Relaxed surfaces of Ba3In2As4 (C2/c)

Miller indices refer to the conventional cell with roughly a = 14.1 Å, b = 11.1 Å, c = 7.0 Å, beta = 90.3°. A slab's termination, or an adsorbate's site, needn't be the most stable one. Unless it was free, the lattice is the bulk crystal's, which may come from another functional.

A (101) slab (24 As, 18 Ba and 12 In atoms), relaxed in r2SCAN+rVV10 with the first 18 atoms held:
54
Lattice="11.1539 0 0 0 16.0146 0 0 0 23.9335" pbc="T T F"
In 1.373 6.064 11.13
In 4.204 14.071 11.13
As 3.643 4.554 11.269
As 1.934 12.561 11.269
Ba 7.009 4.627 11.418
Ba 9.722 12.634 11.418
As 10.179 4.981 11.789
As 6.552 12.989 11.789
Ba 1.095 2.381 11.967
Ba 4.482 10.388 11.967
As 6.552 7.788 12.145
As 10.179 15.795 12.145
Ba 7.009 0.135 12.515
Ba 9.722 8.143 12.515
As 3.643 0.208 12.664
As 1.934 8.215 12.664
In 4.204 6.705 12.804
In 1.373 14.713 12.804
As 7.515 6.155 8.296
As 9.216 14.163 8.296
Ba 4.219 6.423 8.376
Ba 1.358 14.43 8.376
Ba 10.032 3.938 8.483
As 0.986 6.558 8.467
Ba 6.699 11.945 8.483
As 4.591 14.565 8.467
In 9.706 7.489 8.596
In 7.025 15.496 8.596
As 0.999 1.526 8.745
As 4.578 9.533 8.745
Ba 4.118 1.624 9.511
Ba 1.459 9.631 9.511
In 9.906 0.441 9.614
As 7.514 1.836 9.556
In 6.825 8.448 9.614
As 9.217 9.844 9.556
In 9.906 4.321 14.32
In 6.825 12.328 14.32
As 7.514 2.926 14.377
Ba 4.118 3.138 14.422
As 9.217 10.933 14.377
Ba 1.459 11.145 14.422
As 0.999 3.236 15.189
As 4.578 11.244 15.189
In 7.025 5.281 15.337
In 9.706 13.288 15.337
Ba 10.032 0.824 15.45
As 4.591 6.212 15.466
Ba 6.699 8.831 15.45
As 0.986 14.219 15.466
Ba 1.358 6.347 15.558
As 9.216 6.614 15.637
Ba 4.219 14.354 15.558
As 7.515 14.621 15.637

A (101) slab (24 As, 18 Ba and 12 In atoms), relaxed in r2SCAN+rVV10 with the first 32 atoms held:
54
Lattice="11.1539 0 0 0 16.0146 0 0 0 23.9335" pbc="T T F"
As 7.515 6.155 7.046
As 9.216 14.163 7.046
Ba 4.219 6.423 7.126
Ba 1.358 14.43 7.126
Ba 10.032 3.938 7.233
As 0.986 6.558 7.217
Ba 6.699 11.945 7.233
As 4.591 14.565 7.217
In 9.706 7.489 7.346
In 7.025 15.496 7.346
As 0.999 1.526 7.495
As 4.578 9.533 7.495
Ba 4.118 1.624 8.261
As 7.514 1.836 8.306
Ba 1.459 9.631 8.261
As 9.217 9.844 8.306
In 9.906 0.441 8.364
In 6.825 8.448 8.364
In 1.373 6.064 9.88
In 4.204 14.071 9.88
As 3.643 4.554 10.019
As 1.934 12.561 10.019
Ba 7.009 4.627 10.168
Ba 9.722 12.634 10.168
As 10.179 4.981 10.539
As 6.552 12.989 10.539
Ba 1.095 2.381 10.717
Ba 4.482 10.388 10.717
As 6.552 7.788 10.895
As 10.179 15.795 10.895
Ba 7.009 0.135 11.265
Ba 9.722 8.143 11.265
As 3.63 0.186 11.446
As 1.947 8.193 11.446
In 4.255 6.724 11.636
In 1.322 14.732 11.636
As 7.521 2.919 13.128
In 9.914 4.315 13.067
As 9.21 10.926 13.128
In 6.817 12.323 13.067
Ba 4.118 3.132 13.165
Ba 1.458 11.139 13.165
As 1 3.221 13.942
As 4.577 11.228 13.942
In 7.04 5.264 14.111
In 9.69 13.271 14.111
Ba 10.023 0.82 14.212
Ba 6.708 8.827 14.212
As 4.607 6.195 14.275
Ba 1.365 6.33 14.325
As 0.97 14.203 14.275
Ba 4.212 14.337 14.325
As 9.226 6.609 14.389
As 7.505 14.616 14.389

A (101) slab with O added as an adsorbate (24 As, 18 Ba, 12 In and 1 O atoms), relaxed in r2SCAN+rVV10 with the first 32 atoms held:
55
Lattice="11.1539 0 0 0 16.0146 0 0 0 23.9335" pbc="T T F"
As 7.515 6.155 7.046
As 9.216 14.163 7.046
Ba 4.219 6.423 7.126
Ba 1.358 14.43 7.126
Ba 10.032 3.938 7.233
As 0.986 6.558 7.217
Ba 6.699 11.945 7.233
As 4.591 14.565 7.217
In 9.706 7.489 7.346
In 7.025 15.496 7.346
As 0.999 1.526 7.495
As 4.578 9.533 7.495
Ba 4.118 1.624 8.261
As 7.514 1.836 8.306
Ba 1.459 9.631 8.261
As 9.217 9.844 8.306
In 9.906 0.441 8.364
In 6.825 8.448 8.364
In 1.373 6.064 9.88
In 4.204 14.071 9.88
As 3.643 4.554 10.019
As 1.934 12.561 10.019
Ba 7.009 4.627 10.168
Ba 9.722 12.634 10.168
As 10.179 4.981 10.539
As 6.552 12.989 10.539
Ba 1.095 2.381 10.717
Ba 4.482 10.388 10.717
As 6.552 7.788 10.895
As 10.179 15.795 10.895
Ba 7.009 0.135 11.265
Ba 9.722 8.143 11.265
As 3.523 0.227 11.299
As 1.961 8.184 11.448
In 4.268 6.701 11.65
In 1.254 14.649 11.703
O 4.659 0.351 12.728
As 7.601 2.914 13.115
In 9.965 4.3 13.069
As 9.262 10.917 13.109
In 6.866 12.317 13.077
Ba 4.214 2.976 13.188
Ba 1.518 11.112 13.205
As 1.052 3.176 13.926
As 4.628 11.241 13.935
In 7.096 5.252 14.104
Ba 10.046 0.806 14.224
Ba 6.733 8.811 14.209
In 9.761 13.226 14.163
As 4.657 6.151 14.273
Ba 1.429 6.28 14.304
As 1.035 14.185 14.324
As 9.282 6.601 14.384
Ba 4.334 14.435 14.386
As 7.604 14.583 14.409

A (101) slab with O added as an adsorbate (24 As, 18 Ba, 12 In and 1 O atoms), relaxed in r2SCAN+rVV10 with the first 32 atoms held:
55
Lattice="11.1539 0 0 0 16.0146 0 0 0 23.9335" pbc="T T F"
As 7.515 6.155 7.046
As 9.216 14.163 7.046
Ba 4.219 6.423 7.126
Ba 1.358 14.43 7.126
Ba 10.032 3.938 7.233
As 0.986 6.558 7.217
Ba 6.699 11.945 7.233
As 4.591 14.565 7.217
In 9.706 7.489 7.346
In 7.025 15.496 7.346
As 0.999 1.526 7.495
As 4.578 9.533 7.495
Ba 4.118 1.624 8.261
As 7.514 1.836 8.306
Ba 1.459 9.631 8.261
As 9.217 9.844 8.306
In 9.906 0.441 8.364
In 6.825 8.448 8.364
In 1.373 6.064 9.88
In 4.204 14.071 9.88
As 3.643 4.554 10.019
As 1.934 12.561 10.019
Ba 7.009 4.627 10.168
Ba 9.722 12.634 10.168
As 10.179 4.981 10.539
As 6.552 12.989 10.539
Ba 1.095 2.381 10.717
Ba 4.482 10.388 10.717
As 6.552 7.788 10.895
As 10.179 15.795 10.895
Ba 7.009 0.135 11.265
Ba 9.722 8.143 11.265
As 3.631 0.189 11.45
As 1.934 8.2 11.441
In 4.227 6.742 11.518
In 1.326 14.739 11.635
As 7.52 2.936 13.147
In 9.945 4.305 13.054
As 9.221 10.95 13.114
In 6.811 12.342 13.059
Ba 1.466 11.128 13.167
Ba 4.11 3.242 13.324
As 0.942 3.136 13.93
As 4.604 11.203 13.953
In 7.165 5.316 14.058
In 9.691 13.289 14.114
Ba 9.986 0.813 14.231
As 4.747 6.44 14.201
Ba 6.882 8.938 14.273
As 0.968 14.2 14.276
Ba 4.201 14.336 14.314
Ba 1.437 6.22 14.45
As 9.32 6.65 14.381
As 7.492 14.61 14.4
O 3.683 5.159 14.876

A (101) slab with O added as an adsorbate (24 As, 18 Ba, 12 In and 1 O atoms), relaxed in r2SCAN+rVV10 with the first 32 atoms held:
55
Lattice="11.1539 0 0 0 16.0146 0 0 0 23.9335" pbc="T T F"
As 7.515 6.155 7.046
As 9.216 14.163 7.046
Ba 4.219 6.423 7.126
Ba 1.358 14.43 7.126
Ba 10.032 3.938 7.233
As 0.986 6.558 7.217
Ba 6.699 11.945 7.233
As 4.591 14.565 7.217
In 9.706 7.489 7.346
In 7.025 15.496 7.346
As 0.999 1.526 7.495
As 4.578 9.533 7.495
Ba 4.118 1.624 8.261
As 7.514 1.836 8.306
Ba 1.459 9.631 8.261
As 9.217 9.844 8.306
In 9.906 0.441 8.364
In 6.825 8.448 8.364
In 1.373 6.064 9.88
In 4.204 14.071 9.88
As 3.643 4.554 10.019
As 1.934 12.561 10.019
Ba 7.009 4.627 10.168
Ba 9.722 12.634 10.168
As 10.179 4.981 10.539
As 6.552 12.989 10.539
Ba 1.095 2.381 10.717
Ba 4.482 10.388 10.717
As 6.552 7.788 10.895
As 10.179 15.795 10.895
Ba 7.009 0.135 11.265
Ba 9.722 8.143 11.265
As 3.654 0.19 11.447
As 1.957 8.203 11.427
In 4.254 6.73 11.616
In 1.341 14.75 11.633
O 7.952 10.651 13.013
As 7.502 2.918 13.141
Ba 4.098 3.156 13.148
In 9.894 4.339 13.071
In 6.638 12.375 13.077
As 9.744 10.868 13.179
Ba 1.564 11.209 13.176
As 0.984 3.261 13.942
As 4.502 11.305 14.049
In 7.012 5.279 14.108
In 9.849 13.299 14.08
Ba 10.026 0.864 14.208
Ba 6.665 8.853 14.235
As 4.574 6.194 14.259
Ba 1.344 6.391 14.302
As 1.049 14.333 14.295
As 9.192 6.63 14.385
Ba 4.209 14.446 14.42
As 7.602 14.492 14.385

A (101) slab with O added as an adsorbate (24 As, 18 Ba, 12 In and 1 O atoms), relaxed in r2SCAN+rVV10 with the first 32 atoms held:
55
Lattice="11.1539 0 0 0 16.0146 0 0 0 23.9335" pbc="T T F"
As 7.515 6.155 7.046
As 9.216 14.163 7.046
Ba 4.219 6.423 7.126
Ba 1.358 14.43 7.126
Ba 10.032 3.938 7.233
As 0.986 6.558 7.217
Ba 6.699 11.945 7.233
As 4.591 14.565 7.217
In 9.706 7.489 7.346
In 7.025 15.496 7.346
As 0.999 1.526 7.495
As 4.578 9.533 7.495
Ba 4.118 1.624 8.261
As 7.514 1.836 8.306
Ba 1.459 9.631 8.261
As 9.217 9.844 8.306
In 9.906 0.441 8.364
In 6.825 8.448 8.364
In 1.373 6.064 9.88
In 4.204 14.071 9.88
As 3.643 4.554 10.019
As 1.934 12.561 10.019
Ba 7.009 4.627 10.168
Ba 9.722 12.634 10.168
As 10.179 4.981 10.539
As 6.552 12.989 10.539
Ba 1.095 2.381 10.717
Ba 4.482 10.388 10.717
As 6.552 7.788 10.895
As 10.179 15.795 10.895
Ba 7.009 0.135 11.265
Ba 9.722 8.143 11.265
As 3.628 0.202 11.431
As 1.944 8.22 11.375
In 1.313 14.738 11.635
In 4.203 6.748 11.675
Ba 4.198 3.165 13.043
In 9.813 4.362 12.991
As 9.211 10.945 13.148
In 6.826 12.328 13.075
As 7.488 2.917 13.161
Ba 1.453 11.088 13.2
As 0.916 3.052 13.757
As 4.591 11.228 13.951
In 9.694 13.331 14.075
Ba 6.672 8.797 14.169
In 6.931 5.211 14.268
As 4.477 6.172 14.331
As 0.966 14.242 14.28
Ba 4.207 14.342 14.276
As 7.496 14.641 14.404
Ba 9.981 0.927 14.543
As 9.19 6.486 14.536
O 0.478 3.051 15.533
Ba 1.022 5.46 15.519

A (101) slab with O added as an adsorbate (24 As, 18 Ba, 12 In and 1 O atoms), relaxed in r2SCAN+rVV10 with the first 32 atoms held:
55
Lattice="11.1539 0 0 0 16.0146 0 0 0 23.9335" pbc="T T F"
As 7.515 6.155 7.046
As 9.216 14.163 7.046
Ba 4.219 6.423 7.126
Ba 1.358 14.43 7.126
Ba 10.032 3.938 7.233
As 0.986 6.558 7.217
Ba 6.699 11.945 7.233
As 4.591 14.565 7.217
In 9.706 7.489 7.346
In 7.025 15.496 7.346
As 0.999 1.526 7.495
As 4.578 9.533 7.495
Ba 4.118 1.624 8.261
As 7.514 1.836 8.306
Ba 1.459 9.631 8.261
As 9.217 9.844 8.306
In 9.906 0.441 8.364
In 6.825 8.448 8.364
In 1.373 6.064 9.88
In 4.204 14.071 9.88
As 3.643 4.554 10.019
As 1.934 12.561 10.019
Ba 7.009 4.627 10.168
Ba 9.722 12.634 10.168
As 10.179 4.981 10.539
As 6.552 12.989 10.539
Ba 1.095 2.381 10.717
Ba 4.482 10.388 10.717
As 6.552 7.788 10.895
As 10.179 15.795 10.895
Ba 7.009 0.135 11.265
Ba 9.722 8.143 11.265
As 1.95 8.19 11.446
As 3.627 0.165 11.47
In 4.259 6.715 11.639
In 1.327 14.712 11.665
As 7.553 2.906 13.133
In 9.93 4.316 13.065
As 9.199 10.952 13.128
Ba 1.497 11.15 13.145
In 6.772 12.308 13.056
Ba 4.15 3.089 13.196
As 1.026 3.233 13.933
As 4.591 11.184 13.969
In 7.062 5.247 14.123
Ba 10.098 0.834 14.224
Ba 6.717 8.807 14.22
As 7.496 14.706 14.233
As 4.626 6.172 14.272
Ba 1.388 6.338 14.325
As 0.959 14.181 14.307
As 9.246 6.605 14.387
In 9.723 13.151 14.364
Ba 4.248 14.352 14.577
O 6.385 15.052 15.54

A (101) slab with S added as an adsorbate (24 As, 18 Ba, 12 In and 1 S atoms), relaxed in r2SCAN+rVV10 with the first 32 atoms held:
55
Lattice="11.1539 0 0 0 16.0146 0 0 0 23.9335" pbc="T T F"
As 7.515 6.155 7.046
As 9.216 14.163 7.046
Ba 4.219 6.423 7.126
Ba 1.358 14.43 7.126
Ba 10.032 3.938 7.233
As 0.986 6.558 7.217
Ba 6.699 11.945 7.233
As 4.591 14.565 7.217
In 9.706 7.489 7.346
In 7.025 15.496 7.346
As 0.999 1.526 7.495
As 4.578 9.533 7.495
Ba 4.118 1.624 8.261
As 7.514 1.836 8.306
Ba 1.459 9.631 8.261
As 9.217 9.844 8.306
In 9.906 0.441 8.364
In 6.825 8.448 8.364
In 1.373 6.064 9.88
In 4.204 14.071 9.88
As 3.643 4.554 10.019
As 1.934 12.561 10.019
Ba 7.009 4.627 10.168
Ba 9.722 12.634 10.168
As 10.179 4.981 10.539
As 6.552 12.989 10.539
Ba 1.095 2.381 10.717
Ba 4.482 10.388 10.717
As 6.552 7.788 10.895
As 10.179 15.795 10.895
Ba 7.009 0.135 11.265
Ba 9.722 8.143 11.265
As 3.644 0.167 11.485
As 1.944 8.205 11.459
In 4.249 6.737 11.633
In 1.337 14.723 11.629
As 7.527 2.95 13.134
In 9.918 4.359 13.071
In 6.952 12.458 13.055
Ba 4.123 3.142 13.166
As 9.242 10.965 13.19
Ba 1.452 11.139 13.457
As 4.627 11.255 13.633
As 1.005 3.274 13.944
In 7.042 5.299 14.104
Ba 10.033 0.875 14.203
In 9.73 13.32 14.188
As 4.618 6.235 14.274
Ba 6.735 8.857 14.311
As 0.976 14.293 14.275
Ba 1.378 6.373 14.363
As 9.223 6.658 14.393
As 7.521 14.656 14.47
Ba 4.199 14.23 14.634
S 3.804 11.354 15.712

A (101) slab with S added as an adsorbate (24 As, 18 Ba, 12 In and 1 S atoms), relaxed in r2SCAN+rVV10 with the first 32 atoms held:
55
Lattice="11.1539 0 0 0 16.0146 0 0 0 23.9335" pbc="T T F"
As 7.515 6.155 7.046
As 9.216 14.163 7.046
Ba 4.219 6.423 7.126
Ba 1.358 14.43 7.126
Ba 10.032 3.938 7.233
As 0.986 6.558 7.217
Ba 6.699 11.945 7.233
As 4.591 14.565 7.217
In 9.706 7.489 7.346
In 7.025 15.496 7.346
As 0.999 1.526 7.495
As 4.578 9.533 7.495
Ba 4.118 1.624 8.261
As 7.514 1.836 8.306
Ba 1.459 9.631 8.261
As 9.217 9.844 8.306
In 9.906 0.441 8.364
In 6.825 8.448 8.364
In 1.373 6.064 9.88
In 4.204 14.071 9.88
As 3.643 4.554 10.019
As 1.934 12.561 10.019
Ba 7.009 4.627 10.168
Ba 9.722 12.634 10.168
As 10.179 4.981 10.539
As 6.552 12.989 10.539
Ba 1.095 2.381 10.717
Ba 4.482 10.388 10.717
As 6.552 7.788 10.895
As 10.179 15.795 10.895
Ba 7.009 0.135 11.265
Ba 9.722 8.143 11.265
As 1.94 8.197 11.445
As 3.627 0.166 11.477
In 4.254 6.739 11.633
In 1.312 14.713 11.633
As 9.029 10.935 12.908
As 7.515 2.951 13.123
In 9.919 4.34 13.069
In 6.688 12.433 13.092
Ba 4.122 3.166 13.167
Ba 1.377 11.084 13.29
As 1.001 3.239 13.951
As 4.524 11.256 13.976
In 7.043 5.32 14.076
Ba 10.017 0.833 14.168
As 4.618 6.247 14.272
Ba 6.771 8.912 14.328
As 0.907 14.175 14.251
Ba 1.368 6.357 14.352
As 9.238 6.64 14.383
In 9.624 13.259 14.374
Ba 4.11 14.366 14.424
As 7.439 14.642 14.448
S 9.78 10.784 15.088

A (101) slab with S added as an adsorbate (24 As, 18 Ba, 12 In and 1 S atoms), relaxed in r2SCAN+rVV10 with the first 32 atoms held:
55
Lattice="11.1539 0 0 0 16.0146 0 0 0 23.9335" pbc="T T F"
As 7.515 6.155 7.046
As 9.216 14.163 7.046
Ba 4.219 6.423 7.126
Ba 1.358 14.43 7.126
Ba 10.032 3.938 7.233
As 0.986 6.558 7.217
Ba 6.699 11.945 7.233
As 4.591 14.565 7.217
In 9.706 7.489 7.346
In 7.025 15.496 7.346
As 0.999 1.526 7.495
As 4.578 9.533 7.495
Ba 4.118 1.624 8.261
As 7.514 1.836 8.306
Ba 1.459 9.631 8.261
As 9.217 9.844 8.306
In 9.906 0.441 8.364
In 6.825 8.448 8.364
In 1.373 6.064 9.88
In 4.204 14.071 9.88
As 3.643 4.554 10.019
As 1.934 12.561 10.019
Ba 7.009 4.627 10.168
Ba 9.722 12.634 10.168
As 10.179 4.981 10.539
As 6.552 12.989 10.539
Ba 1.095 2.381 10.717
Ba 4.482 10.388 10.717
As 6.552 7.788 10.895
As 10.179 15.795 10.895
Ba 7.009 0.135 11.265
Ba 9.722 8.143 11.265
As 3.619 0.193 11.404
As 1.955 8.175 11.461
In 4.256 6.718 11.628
In 1.322 14.733 11.636
As 7.689 3.068 12.801
In 6.891 12.272 13.05
In 10.153 4.431 13.122
As 9.288 10.867 13.085
Ba 1.509 11.155 13.149
Ba 4.203 3.076 13.212
In 7.169 5.5 13.829
As 4.615 11.227 13.927
As 1.087 3.221 14.016
Ba 9.943 0.796 14.225
In 9.797 13.166 14.18
S 6.807 1.654 14.304
As 4.724 6.205 14.264
Ba 6.765 8.927 14.316
As 1.03 14.219 14.275
Ba 4.325 14.4 14.267
Ba 1.537 6.393 14.401
As 9.364 6.695 14.4
As 7.605 14.421 14.479

A (101) slab with S added as an adsorbate (24 As, 18 Ba, 12 In and 1 S atoms), relaxed in r2SCAN+rVV10 with the first 32 atoms held:
55
Lattice="11.1539 0 0 0 16.0146 0 0 0 23.9335" pbc="T T F"
As 7.515 6.155 7.046
As 9.216 14.163 7.046
Ba 4.219 6.423 7.126
Ba 1.358 14.43 7.126
Ba 10.032 3.938 7.233
As 0.986 6.558 7.217
Ba 6.699 11.945 7.233
As 4.591 14.565 7.217
In 9.706 7.489 7.346
In 7.025 15.496 7.346
As 0.999 1.526 7.495
As 4.578 9.533 7.495
Ba 4.118 1.624 8.261
As 7.514 1.836 8.306
Ba 1.459 9.631 8.261
As 9.217 9.844 8.306
In 9.906 0.441 8.364
In 6.825 8.448 8.364
In 1.373 6.064 9.88
In 4.204 14.071 9.88
As 3.643 4.554 10.019
As 1.934 12.561 10.019
Ba 7.009 4.627 10.168
Ba 9.722 12.634 10.168
As 10.179 4.981 10.539
As 6.552 12.989 10.539
Ba 1.095 2.381 10.717
Ba 4.482 10.388 10.717
As 6.552 7.788 10.895
As 10.179 15.795 10.895
Ba 7.009 0.135 11.265
Ba 9.722 8.143 11.265
As 3.633 0.161 11.471
As 1.953 8.187 11.456
In 4.26 6.703 11.64
In 1.316 14.736 11.653
In 9.928 4.287 13.05
In 6.772 12.176 13.026
As 7.545 2.908 13.084
As 9.22 10.925 13.133
Ba 1.512 11.144 13.143
Ba 4.146 3.042 13.256
As 0.987 3.173 13.956
As 4.593 11.168 14.001
As 7.614 14.595 14.046
In 7.053 5.217 14.119
Ba 6.706 8.746 14.248
In 9.825 13.168 14.228
As 4.616 6.146 14.276
Ba 1.371 6.289 14.319
As 1.011 14.232 14.317
Ba 9.918 0.861 14.404
As 9.233 6.581 14.379
Ba 4.275 14.364 14.484
S 6.755 15.673 15.789
